Relaxed crystal structures

LiCuGa2 (Fm-3m), relaxed in r2SCAN+rVV10:
{"group": "Fm-3m", "cell": {"a": 6.001}, "sites": [["Ga", "8c", 0.25, 0.25, 0.25], ["Cu", "4a", 0, 0, 0], ["Li", "4b", 0.5, 0.5, 0.5]]}

MgCoGa2 (I4/mmm), relaxed in r2SCAN+rVV10:
{"group": "I4/mmm", "cell": {"a": 3.853, "c": 7.456}, "sites": [["Mg", "2a", 0, 0, 0], ["Co", "2b", 0, 0, 0.5], ["Ga", "4d", 0, 0.5, 0.25]]}

CoZnGa2 (I4/mmm), no spin, relaxed in r2SCAN+rVV10:
{"group": "I4/mmm", "cell": {"a": 3.734, "c": 7.385}, "sites": [["Zn", "2a", 0, 0, 0], ["Co", "2b", 0, 0, 0.5], ["Ga", "4d", 0, 0.5, 0.25]]}

CoNiGa2 (Fm-3m), relaxed in r2SCAN+rVV10:
{"group": "Fm-3m", "cell": {"a": 5.739}, "sites": [["Ga", "8c", 0.25, 0.25, 0.25], ["Ni", "4a", 0, 0, 0], ["Co", "4b", 0.5, 0.5, 0.5]]}

CaNiGa2 (Cmcm), relaxed in r2SCAN+rVV10:
{"group": "Cmcm", "cell": {"a": 4.003, "b": 10.314, "c": 6.859}, "sites": [["Ca", "4c", 0, 0.0556, 0.25], ["Ni", "4c", 0, 0.7817, 0.25], ["Ga", "8f", 0, 0.3359, 0.0572]]}

NaNiGa2 (Cmcm), relaxed in r2SCAN+rVV10:
{"group": "Cmcm", "cell": {"a": 4.024, "b": 10.315, "c": 6.842}, "sites": [["Na", "4c", 0, 0.0496, 0.25], ["Ni", "4c", 0, 0.7788, 0.25], ["Ga", "8f", 0, 0.3242, 0.0613]]}

LiCaGa2 (Cmcm), relaxed in r2SCAN+rVV10:
{"group": "Cmcm", "cell": {"a": 4.627, "b": 10.065, "c": 6.848}, "sites": [["Ca", "4c", 0, 0.0975, 0.25], ["Li", "4c", 0, 0.7932, 0.25], ["Ga", "8f", 0, 0.3829, 0.066]]}

NaLiGa2 (Cmcm), no spin, relaxed in r2SCAN+rVV10:
{"group": "Cmcm", "cell": {"a": 4.566, "b": 8.409, "c": 7.399}, "sites": [["Na", "4c", 0, 0.0389, 0.25], ["Li", "4c", 0, 0.7251, 0.25], ["Ga", "8f", 0, 0.3522, 0.0723]]}

LiNiGa2 (P4/mmm), relaxed in r2SCAN+rVV10:
{"group": "P4/mmm", "cell": {"a": 3.008, "c": 5.614}, "sites": [["Ni", "1a", 0, 0, 0], ["Li", "1b", 0, 0, 0.5], ["Ga", "2h", 0.5, 0.5, 0.2373]]}
